Relaxed structures: Pn-3m SiC2N4(110) on Fm-3m KBr(110)

1 cell of SiC2N4(110) on 2 of KBr(110), with [001] along [001]; the film is strained by −1.4% and −1.4% in the plane and +2.5% along its normal. The learned potential PET-MAD placed the film on the substrate, for up to three pairs of terminations. DFT then relaxed up to 6 Å on each side of the interface, with the rest of the substrate held and the rest of the film rigid, and the same atoms of each slab alone.

The interface (16 Br, 16 C, 16 K, 32 N and 8 Si atoms), relaxed in r2SCAN+rVV10:
88
Lattice="0 6.5452 0 -9.2563 0 0 0 0 50.4" pbc="T T F"
Br -6.93 6.542 6.829
Br -2.302 6.542 6.829
K -6.949 3.267 6.892
K -2.32 3.267 6.892
K -9.251 0 9.063
K -4.623 0 9.063
Br -4.631 3.275 9.099
Br -0.003 3.275 9.099
Br -6.942 0 11.425
Br -2.314 0 11.425
K -6.942 3.273 11.425
K -2.314 3.273 11.425
K -4.628 0 13.739
K 0 0 13.739
Br -4.628 3.273 13.739
Br 0 3.273 13.739
Br -6.942 0 16.054
Br -2.314 0 16.054
K -6.942 3.273 16.054
K -2.314 3.273 16.054
K -4.628 0 18.368
K 0 0 18.368
Br -4.628 3.273 18.368
Br 0 3.273 18.368
K -6.843 3.227 20.633
K -2.389 3.153 20.65
Br -2.257 6.439 20.614
Br -7.037 6.507 20.736
Br -4.607 3.468 22.769
K -4.626 0.183 23.113
K -0.068 5.93 23.05
Br -7.615 1.85 24.304
N -1.981 0.416 24.365
C -2.734 6.387 25.08
N -3.663 5.82 25.737
N -2.411 3.305 26.134
C -1.417 2.7 26.432
Si -8.067 1.823 26.534
N -0.444 2.041 26.729
Si -3.408 4.541 26.776
N -7.579 0.302 27.082
N -7.183 3.081 27.218
C -6.009 3.426 27.156
N -4.881 3.8 27.174
C -7.108 6.423 28.122
N -2.675 5.027 28.246
C -2.376 6.108 28.702
N -2.025 0.629 29.145
N -6.594 5.976 29.11
Si -1.991 1.601 30.52
N -0.608 2.535 30.502
C -8.952 3.312 30.51
C -4.328 3.307 30.523
N -5.301 4.004 30.492
N -8.028 4.082 30.533
Si -6.649 5.023 30.513
N -3.337 2.625 30.556
N -1.909 0.577 31.852
N -6.695 6.023 31.86
C -6.645 0.033 32.924
C -1.994 0.031 32.919
N -6.595 0.595 33.985
N -2.093 6.04 33.986
Si -6.619 1.601 35.33
N -5.236 2.535 35.312
C -8.956 3.307 35.332
C -4.324 3.312 35.32
N -0.673 4.004 35.302
N -3.4 4.082 35.343
Si -2.021 5.023 35.323
N -7.965 2.625 35.366
N -6.538 0.577 36.661
N -2.067 6.023 36.67
C -2.517 0.298 37.397
C -6.916 6.487 37.61
N -3.073 1.116 38.149
N -7.278 5.832 38.544
Si -2.304 2.287 39.048
N -0.67 2.236 39.135
C -9.075 3.046 39.576
N -5.515 4.061 39.68
C -4.4 3.709 39.751
N -3.192 3.404 39.863
N -8.215 3.756 39.928
Si -6.987 4.989 39.974
N -6.95 5.865 41.312
C -6.565 6.393 42.405
N -6.247 0.357 43.426

The strained slab of Pn-3m SiC2N4(110) alone (16 C, 32 N and 8 Si atoms), relaxed in r2SCAN+rVV10:
56
Lattice="0 6.5452 0 -9.2563 0 0 0 0 33.6" pbc="T T F"
N -2.24 0.847 7.326
C -2.901 0.008 7.811
N -3.676 5.656 8.332
N -2.192 3.289 9.09
C -1.323 2.504 9.201
N -0.411 1.698 9.441
Si -3.356 4.513 9.423
N -7.096 2.882 9.606
C -5.909 3.226 9.657
N -4.8 3.611 9.74
Si -8.105 1.621 9.791
N -7.56 0.209 10.436
N -2.854 5.02 11.001
C -6.902 6.178 11.279
C -2.255 5.906 11.546
N -1.606 0.223 12.11
N -6.244 5.577 12.079
Si -1.601 1.181 13.482
N -0.219 2.116 13.464
N -2.947 2.206 13.518
C -8.562 2.892 13.472
C -3.938 2.888 13.485
N -4.911 3.585 13.454
N -7.638 3.662 13.495
Si -6.259 4.604 13.476
N -1.52 0.158 14.814
N -6.305 5.604 14.822
C -6.256 6.159 15.886
C -1.604 6.157 15.881
N -6.206 0.176 16.947
N -1.704 5.621 16.948
Si -6.229 1.181 18.292
N -4.847 2.116 18.274
N -7.576 2.206 18.328
C -8.567 2.888 18.294
C -3.934 2.892 18.282
N -0.283 3.585 18.264
N -3.01 3.662 18.305
Si -1.631 4.604 18.285
N -6.148 0.158 19.623
N -1.677 5.604 19.632
C -2.127 6.424 20.359
C -6.527 6.068 20.572
N -2.683 0.697 21.111
N -6.889 5.413 21.506
Si -1.915 1.868 22.01
N -0.281 1.817 22.098
C -8.685 2.626 22.538
N -5.126 3.642 22.642
C -4.011 3.29 22.713
N -2.803 2.985 22.825
N -7.826 3.336 22.89
Si -6.597 4.57 22.936
N -6.561 5.446 24.274
C -6.176 5.973 25.367
N -5.857 6.483 26.389
